Relaxed structures: I4/mcm Hf2Si(001) on Fm-3m CaS(100)

2 cells of Hf2Si(001) on 5 of CaS(100), with [1-10] along [01-3]; the film is strained by −2.8% and −2.8% in the plane and +1.8% along its normal. The learned potential PET-MAD placed the film on the substrate, for up to three pairs of terminations. DFT then relaxed up to 6 Å on each side of the interface, with the rest of the substrate held and the rest of the film rigid, and the same atoms of each slab alone.

The interface (35 Ca, 40 Hf, 35 S and 20 Si atoms), relaxed in r2SCAN+rVV10:
130
Lattice="4.0193 8.0386 0 -8.0386 4.0193 0 0 0 44.8" pbc="T T F"
S -2.006 2.008 6.703
S -6.026 6.027 6.703
S -2.006 6.027 6.703
S 2.013 6.027 6.703
S -2.006 10.046 6.703
Ca -4.016 4.017 6.785
Ca 0.003 4.017 6.785
Ca -4.016 8.036 6.785
Ca 0.003 8.036 6.785
Ca -4.016 12.055 6.785
Ca -2.007 2.009 9.543
Ca -6.027 6.028 9.543
Ca -2.007 6.028 9.543
Ca 2.012 6.028 9.543
Ca -2.007 10.047 9.543
S 0 -0.001 9.578
S -4.019 4.019 9.578
S 0 4.019 9.578
S -4.019 8.038 9.578
S 0 8.038 9.578
Ca 0 0 12.401
S -2.01 2.01 12.401
Ca -4.019 4.019 12.401
Ca 0 4.019 12.401
S -6.029 6.029 12.401
S -2.01 6.029 12.401
S 2.01 6.029 12.401
Ca -4.019 8.039 12.401
Ca 0 8.039 12.401
S -2.01 10.048 12.401
S 0 0 15.243
Ca -2.01 2.01 15.243
S -4.019 4.019 15.243
S 0 4.019 15.243
Ca -6.029 6.029 15.243
Ca -2.01 6.029 15.243
Ca 2.01 6.029 15.243
S -4.019 8.039 15.243
S 0 8.039 15.243
Ca -2.01 10.048 15.243
Ca 0 0 18.085
S -2.01 2.01 18.085
Ca -4.019 4.019 18.085
Ca 0 4.019 18.085
S -6.029 6.029 18.085
S -2.01 6.029 18.085
S 2.01 6.029 18.085
Ca -4.019 8.039 18.085
Ca 0 8.039 18.085
S -2.01 10.048 18.085
Ca -2.012 2.006 20.878
S -8.026 4.032 20.912
S -0.009 4.004 20.907
Ca -6.016 6.032 20.907
Ca -2.003 6.024 20.905
Ca 2.012 6.032 20.912
S -4.002 8.034 20.906
S -0.009 8.055 20.91
Ca -2.009 10.057 20.882
S -4.015 4.014 20.97
Ca -0.024 0.037 23.631
Ca 0.047 3.995 23.623
Ca -0.023 7.999 23.627
Ca -3.982 8.074 23.622
Ca -3.993 4.026 23.717
S 2.019 6.038 23.807
S -5.943 6.02 24.119
S -2.001 5.964 24.121
S -2.108 2.008 24.242
S -1.98 10.161 24.225
Hf 1.796 3.623 26.43
Hf -6.352 4.263 26.426
Hf -0.281 6.241 26.42
Hf 2.326 8.319 26.444
Hf -0.239 9.64 26.436
Hf -1.56 3.668 26.47
Hf -3.66 6.391 26.454
Hf -3.627 9.727 26.45
Si -3.964 3.982 27.621
Si 0.063 1.95 27.675
Si 2.062 5.972 27.722
Si -1.939 7.998 27.672
Hf -2.328 2.228 28.95
Hf -2.215 5.608 28.948
Hf 0.314 4.335 29.006
Hf -5.593 5.713 28.953
Hf 0.429 7.731 28.999
Hf -4.325 8.245 29.002
Hf -1.681 10.38 28.953
Hf -4.22 11.637 28.997
Si 0.059 1.957 30.311
Si -3.958 3.971 30.311
Si 2.069 5.978 30.324
Si -1.948 7.991 30.311
Hf -1.574 3.717 31.621
Hf -6.346 4.224 31.621
Hf -0.317 6.233 31.621
Hf -3.706 6.354 31.62
Hf -6.221 7.612 31.622
Hf 2.323 8.364 31.62
Hf -0.192 9.621 31.622
Hf -3.583 9.746 31.621
Si 0.06 1.96 32.934
Si -3.96 3.97 32.934
Si 2.069 5.979 32.934
Si -1.95 7.989 32.934
Hf -2.326 2.213 34.269
Hf 0.312 4.345 34.266
Hf -2.203 5.603 34.267
Hf -5.595 5.726 34.265
Hf 0.434 7.736 34.265
Hf -4.336 8.242 34.269
Hf -1.697 10.374 34.266
Hf -4.213 11.632 34.267
Si 0.06 1.958 35.58
Si -3.961 3.971 35.579
Si 2.068 5.981 35.579
Si -1.949 7.987 35.58
Hf -1.616 3.633 36.91
Hf 1.733 3.636 36.91
Hf -6.302 4.31 36.917
Hf -3.623 6.314 36.917
Hf -0.273 6.32 36.917
Hf 2.406 8.324 36.917
Hf -3.626 9.661 36.91
Hf -0.277 9.665 36.91
Si 0.061 1.963 38.098
Si -3.957 3.97 38.099
Si 2.072 5.98 38.099
Si -1.948 7.992 38.098

The strained slab of I4/mcm Hf2Si(001) alone (40 Hf and 20 Si atoms), relaxed in r2SCAN+rVV10:
60
Lattice="4.0193 8.0386 0 -8.0386 4.0193 0 0 0 25.6" pbc="T T F"
Hf 1.768 3.621 6.954
Hf -1.597 3.674 6.956
Hf -6.322 4.275 6.952
Hf -3.661 6.334 6.955
Hf -0.292 6.285 6.952
Hf 2.369 8.343 6.954
Hf -0.241 9.649 6.955
Hf -3.607 9.703 6.955
Si 0.06 1.963 8.215
Si -3.961 3.973 8.215
Si 2.068 5.982 8.216
Si -1.95 7.992 8.215
Hf -2.323 2.224 9.53
Hf 0.319 4.345 9.531
Hf -2.211 5.61 9.531
Hf -5.598 5.722 9.531
Hf 0.431 7.732 9.532
Hf -4.332 8.252 9.531
Hf -1.691 10.374 9.531
Hf -4.22 11.639 9.531
Si 0.059 1.964 10.863
Si -3.961 3.972 10.863
Si 2.068 5.982 10.863
Si -1.951 7.992 10.863
Hf -1.574 3.721 12.17
Hf -6.346 4.227 12.17
Hf -0.318 6.237 12.17
Hf -3.707 6.357 12.169
Hf -6.222 7.615 12.171
Hf 2.322 8.367 12.169
Hf -0.193 9.625 12.171
Hf -3.584 9.75 12.17
Si 0.059 1.963 13.483
Si -3.961 3.973 13.482
Si 2.068 5.983 13.482
Si -1.951 7.992 13.483
Hf -2.327 2.216 14.818
Hf 0.311 4.348 14.815
Hf -2.204 5.607 14.816
Hf -5.596 5.73 14.814
Hf 0.433 7.739 14.814
Hf -4.337 8.245 14.818
Hf -1.698 10.377 14.815
Hf -4.214 11.636 14.816
Si 0.06 1.962 16.129
Si -3.961 3.975 16.128
Si 2.067 5.984 16.128
Si -1.95 7.991 16.129
Hf -1.617 3.636 17.459
Hf 1.732 3.64 17.459
Hf -6.303 4.314 17.466
Hf -3.624 6.317 17.466
Hf -0.274 6.323 17.466
Hf 2.405 8.327 17.466
Hf -3.627 9.665 17.459
Hf -0.278 9.668 17.459
Si 0.06 1.966 18.647
Si -3.958 3.973 18.648
Si 2.071 5.983 18.648
Si -1.949 7.995 18.647

The interface (35 Ca, 40 Hf, 35 S and 20 Si atoms), relaxed in r2SCAN+rVV10:
130
Lattice="4.0193 8.0386 0 -8.0386 4.0193 0 0 0 46.08" pbc="T T F"
S -2.006 2.008 7.016
S -6.026 6.027 7.016
S -2.006 6.027 7.016
S 2.013 6.027 7.016
S -2.006 10.046 7.016
Ca -4.016 4.017 7.097
Ca 0.003 4.017 7.097
Ca -4.016 8.036 7.097
Ca 0.003 8.036 7.097
Ca -4.016 12.055 7.097
S 0 -0.001 9.891
Ca -2.007 2.009 9.856
S -4.019 4.019 9.891
S 0 4.019 9.891
Ca -6.027 6.028 9.856
Ca -2.007 6.028 9.856
Ca 2.012 6.028 9.856
S -4.019 8.038 9.891
S 0 8.038 9.891
Ca -2.007 10.047 9.856
Ca 0 0 12.713
S -2.01 2.01 12.713
Ca -4.019 4.019 12.713
Ca 0 4.019 12.713
S -6.029 6.029 12.713
S -2.01 6.029 12.713
S 2.01 6.029 12.713
Ca -4.019 8.039 12.713
Ca 0 8.039 12.713
S -2.01 10.048 12.713
S 0 0 15.555
Ca -2.01 2.01 15.555
S -4.019 4.019 15.555
S 0 4.019 15.555
Ca -6.029 6.029 15.555
Ca -2.01 6.029 15.555
Ca 2.01 6.029 15.555
S -4.019 8.039 15.555
S 0 8.039 15.555
Ca -2.01 10.048 15.555
Ca 0 0 18.397
S -2.01 2.01 18.397
Ca -4.019 4.019 18.397
Ca 0 4.019 18.397
S -6.029 6.029 18.397
S -2.01 6.029 18.397
S 2.01 6.029 18.397
Ca -4.019 8.039 18.397
Ca 0 8.039 18.397
S -2.01 10.048 18.397
S 0.001 0.002 21.139
Ca -2.008 6.031 21.144
Ca -2.03 2.029 21.265
S -4.035 4.02 21.259
S 0.002 4.004 21.259
Ca 1.993 6.008 21.265
Ca -6.01 6.053 21.265
S 0.019 8.041 21.259
S -4.019 8.057 21.259
Ca -1.986 10.032 21.265
Ca 0.003 0.003 23.787
S -2.007 6.032 23.815
Ca -4.015 4.038 24.143
Ca -0.013 4.024 24.143
Ca -4.001 8.04 24.143
Ca 0.001 8.026 24.143
S -2.03 2.003 24.181
S 2.023 6.009 24.181
S -6.036 6.055 24.18
S -1.984 10.062 24.181
Si -2.004 6.035 26.128
Si -8.034 4.024 26.385
Hf -1.856 1.724 26.947
Hf -6.316 5.886 26.948
Hf 2.306 6.184 26.948
Hf -2.153 10.347 26.947
Hf -0.379 4.249 27.515
Hf -3.791 4.411 27.514
Hf -0.218 7.661 27.514
Hf -3.629 7.822 27.514
Si -4.014 2.017 28.622
Si -8.033 4.026 28.628
Si -6.023 8.045 28.622
Si -2.004 6.036 28.711
Hf 0.273 2.384 29.939
Hf -5.656 3.759 29.939
Hf 1.647 8.313 29.939
Hf -4.281 9.687 29.939
Hf -2.276 3.658 29.967
Hf 0.374 5.764 29.967
Hf -4.382 6.308 29.968
Hf -1.733 8.414 29.967
Si -4.013 2.017 31.262
Si -8.033 4.026 31.311
Si -2.004 6.036 31.275
Si -6.023 8.046 31.262
Hf -1.627 1.764 32.571
Hf -0.369 4.28 32.571
Hf -3.762 4.402 32.572
Hf -6.277 5.66 32.571
Hf 2.267 6.412 32.572
Hf -0.248 7.669 32.571
Hf -3.637 7.793 32.571
Hf -2.378 10.309 32.571
Si 0.005 0.008 33.872
Si -4.014 2.017 33.902
Si -2.005 6.037 33.872
Si -6.023 8.046 33.902
Hf 0.258 2.389 35.22
Hf -2.256 3.656 35.22
Hf -5.652 3.774 35.217
Hf 0.377 5.783 35.217
Hf -4.386 6.288 35.223
Hf 1.644 8.298 35.223
Hf -1.752 8.418 35.22
Hf -4.266 9.684 35.22
Si -4.014 2.018 36.49
Si -8.031 4.026 36.529
Si -2.003 6.036 36.529
Si -6.024 8.046 36.49
Hf -1.68 1.701 37.802
Hf -3.699 4.348 37.802
Hf -0.312 4.346 37.806
Hf -6.341 5.715 37.806
Hf 2.33 6.358 37.802
Hf -3.69 7.73 37.802
Hf -0.312 7.725 37.806
Hf -2.321 10.375 37.806
Si -8.033 4.029 39.031
Si -2.004 6.039 39.031

The strained slab of I4/mcm Hf2Si(001) alone (40 Hf and 20 Si atoms), relaxed in r2SCAN+rVV10:
60
Lattice="4.0193 8.0386 0 -8.0386 4.0193 0 0 0 25.92" pbc="T T F"
Si -8.031 4.029 6.53
Si -2.002 6.039 6.53
Hf -1.681 1.736 7.759
Hf -0.312 4.314 7.759
Hf -3.727 4.35 7.759
Hf -6.306 5.719 7.759
Hf 2.302 6.36 7.759
Hf -0.277 7.728 7.759
Hf -3.69 7.765 7.759
Hf -2.322 10.343 7.759
Si -4.011 2.02 9.028
Si -8.031 4.029 8.994
Si -2.002 6.039 8.994
Si -6.021 8.049 9.028
Hf 0.268 2.388 10.31
Hf -2.261 3.662 10.31
Hf -5.653 3.77 10.31
Hf 0.376 5.78 10.31
Hf -4.379 6.299 10.31
Hf 1.65 8.309 10.31
Hf -1.742 8.416 10.31
Hf -4.271 9.691 10.31
Si -4.011 2.02 11.645
Si -6.02 8.049 11.645
Si -8.031 4.029 11.664
Si -2.002 6.039 11.664
Hf -1.625 1.768 12.958
Hf -0.366 4.283 12.958
Hf -3.76 4.406 12.959
Hf -6.274 5.663 12.958
Hf 2.269 6.415 12.959
Hf -0.245 7.673 12.958
Hf -3.635 7.797 12.958
Hf -2.376 10.312 12.958
Si -4.011 2.021 14.289
Si -8.031 4.031 14.259
Si -2.002 6.041 14.259
Si -6.021 8.05 14.289
Hf 0.26 2.392 15.607
Hf -2.253 3.659 15.607
Hf -5.649 3.777 15.604
Hf 0.38 5.787 15.604
Hf -4.383 6.292 15.61
Hf 1.646 8.301 15.61
Hf -1.749 8.421 15.607
Hf -4.263 9.688 15.607
Si -4.011 2.021 16.877
Si -8.029 4.029 16.916
Si -2 6.039 16.916
Si -6.021 8.05 16.877
Hf -1.677 1.705 18.189
Hf -0.309 4.349 18.193
Hf -3.696 4.352 18.189
Hf -6.339 5.719 18.193
Hf 2.333 6.361 18.189
Hf -3.687 7.734 18.189
Hf -0.31 7.729 18.193
Hf -2.319 10.379 18.193
Si -8.03 4.032 19.418
Si -2.001 6.042 19.418

The interface (35 Ca, 40 Hf, 35 S and 20 Si atoms), relaxed in r2SCAN+rVV10:
130
Lattice="4.0193 8.0386 0 -8.0386 4.0193 0 0 0 44.8" pbc="T T F"
S -2.006 2.008 6.671
S -6.026 6.027 6.671
S -2.006 6.027 6.671
S 2.013 6.027 6.671
S -2.006 10.046 6.671
Ca -4.016 4.017 6.752
Ca 0.003 4.017 6.752
Ca -4.016 8.036 6.752
Ca 0.003 8.036 6.752
Ca -4.016 12.055 6.752
S 0 -0.001 9.546
Ca -2.007 2.009 9.511
S -4.019 4.019 9.546
S 0 4.019 9.546
Ca -6.027 6.028 9.511
Ca -2.007 6.028 9.511
Ca 2.012 6.028 9.511
S -4.019 8.038 9.546
S 0 8.038 9.546
Ca -2.007 10.047 9.511
Ca 0 0 12.368
S -2.01 2.01 12.368
Ca -4.019 4.019 12.368
Ca 0 4.019 12.368
S -6.029 6.029 12.368
S -2.01 6.029 12.368
S 2.01 6.029 12.368
Ca -4.019 8.039 12.368
Ca 0 8.039 12.368
S -2.01 10.048 12.368
S 0 0 15.21
Ca -2.01 2.01 15.21
S -4.019 4.019 15.21
S 0 4.019 15.21
Ca -6.029 6.029 15.21
Ca -2.01 6.029 15.21
Ca 2.01 6.029 15.21
S -4.019 8.039 15.21
S 0 8.039 15.21
Ca -2.01 10.048 15.21
Ca 0 0 18.052
S -2.01 2.01 18.052
Ca -4.019 4.019 18.052
Ca 0 4.019 18.052
S -6.029 6.029 18.052
S -2.01 6.029 18.052
S 2.01 6.029 18.052
Ca -4.019 8.039 18.052
Ca 0 8.039 18.052
S -2.01 10.048 18.052
S -4.02 4.019 20.837
Ca -2.004 2.003 20.894
S 0.011 4.032 20.912
Ca -6.036 6.037 20.893
Ca -2.003 6.035 20.893
Ca 2.012 6.028 20.876
S -4.031 8.049 20.914
S 0.013 8.027 20.91
S 4.008 8.027 20.912
Ca -2.018 10.042 20.894
Ca -4.024 4.018 23.59
S -2.033 1.985 23.693
S -1.984 6.009 23.69
S -6.012 6.055 23.691
S -2.033 10.068 23.693
Ca -0.055 3.975 23.768
Ca -7.992 4.065 23.773
Ca -3.971 7.987 23.777
Ca -0.042 8.088 23.764
S 2.014 6.028 23.854
Si 2.064 6.042 26.171
Si 0.073 2.021 26.471
Si -3.956 4.037 26.534
Si -1.954 8.058 26.472
Hf -2.31 2.287 27.607
Hf -2.209 5.68 27.614
Hf -5.597 5.784 27.622
Hf -1.687 10.432 27.616
Hf 0.415 4.394 27.664
Hf 0.421 7.699 27.661
Hf 3.726 7.689 27.662
Hf -4.322 8.408 27.666
Si 0.061 2.023 28.931
Si -3.955 4.033 28.928
Si -1.948 8.055 28.931
Si 2.069 6.045 29.016
Hf 1.819 3.647 30.247
Hf -1.578 3.768 30.228
Hf -6.336 4.299 30.229
Hf -0.326 6.296 30.247
Hf -3.692 6.413 30.229
Hf 2.323 8.441 30.247
Hf -0.204 9.694 30.228
Hf -3.571 9.811 30.247
Si 0.061 2.023 31.585
Si -3.958 4.034 31.585
Si 2.071 6.044 31.559
Si -1.948 8.053 31.586
Hf -2.325 2.279 32.867
Hf 0.315 4.409 32.867
Hf -2.2 5.666 32.868
Hf -5.591 5.792 32.867
Hf 3.829 7.676 32.868
Hf 0.438 7.801 32.867
Hf -4.334 8.308 32.867
Hf -1.695 10.438 32.867
Si 0.063 2.024 34.186
Si -3.957 4.034 34.187
Si 2.072 6.043 34.187
Si -1.947 8.053 34.186
Hf 1.812 3.661 35.512
Hf -1.576 3.775 35.509
Hf -6.34 4.292 35.512
Hf -0.312 6.302 35.512
Hf -3.698 6.416 35.511
Hf 2.331 8.426 35.511
Hf -0.197 9.69 35.512
Hf -3.586 9.804 35.509
Si 0.06 2.024 36.78
Si -3.956 4.033 36.78
Si 2.073 6.043 36.78
Si -1.95 8.053 36.78
Hf -2.291 2.339 38.077
Hf 0.375 4.38 38.074
Hf -5.622 5.734 38.069
Hf -2.264 5.695 38.072
Hf 0.407 7.744 38.069
Hf 3.765 7.705 38.072
Hf -4.301 8.368 38.077
Hf -1.634 10.409 38.074

The strained slab of I4/mcm Hf2Si(001) alone (40 Hf and 20 Si atoms), relaxed in r2SCAN+rVV10:
60
Lattice="4.0193 8.0386 0 -8.0386 4.0193 0 0 0 25.6" pbc="T T F"
Si 0.064 2.023 7.025
Si -3.955 4.033 7.025
Si 2.074 6.043 7.025
Si -1.946 8.052 7.025
Hf -2.296 2.328 8.21
Hf 0.368 4.383 8.21
Hf -5.615 5.739 8.21
Hf -2.25 5.692 8.21
Hf 0.414 7.748 8.21
Hf 3.779 7.702 8.21
Hf -4.306 8.356 8.21
Hf -1.642 10.412 8.21
Si 0.064 2.023 9.497
Si -3.955 4.033 9.498
Si 2.073 6.043 9.497
Si -1.946 8.052 9.497
Hf 1.817 3.659 10.804
Hf -1.572 3.777 10.804
Hf -6.34 4.289 10.804
Hf -0.311 6.299 10.804
Hf -3.699 6.417 10.804
Hf 2.33 8.427 10.804
Hf -0.192 9.688 10.804
Hf -3.581 9.806 10.804
Si 0.064 2.023 12.148
Si -3.956 4.033 12.148
Si 2.073 6.043 12.148
Si -1.946 8.052 12.148
Hf -2.322 2.278 13.429
Hf 0.317 4.408 13.429
Hf -2.198 5.666 13.43
Hf -5.589 5.791 13.429
Hf 3.831 7.675 13.43
Hf 0.44 7.8 13.429
Hf -4.332 8.307 13.429
Hf -1.693 10.437 13.429
Si 0.065 2.023 14.749
Si -3.955 4.033 14.749
Si 2.074 6.043 14.749
Si -1.944 8.052 14.749
Hf 1.815 3.66 16.074
Hf -1.574 3.774 16.071
Hf -6.338 4.292 16.074
Hf -0.309 6.301 16.074
Hf -3.696 6.415 16.073
Hf 2.333 8.425 16.073
Hf -0.195 9.689 16.074
Hf -3.583 9.803 16.071
Si 0.062 2.023 17.342
Si -3.954 4.032 17.342
Si 2.075 6.042 17.342
Si -1.948 8.052 17.342
Hf -2.289 2.338 18.639
Hf 0.378 4.38 18.636
Hf -5.619 5.734 18.631
Hf -2.261 5.694 18.634
Hf 0.409 7.743 18.631
Hf 3.768 7.704 18.634
Hf -4.298 8.367 18.639
Hf -1.632 10.408 18.636
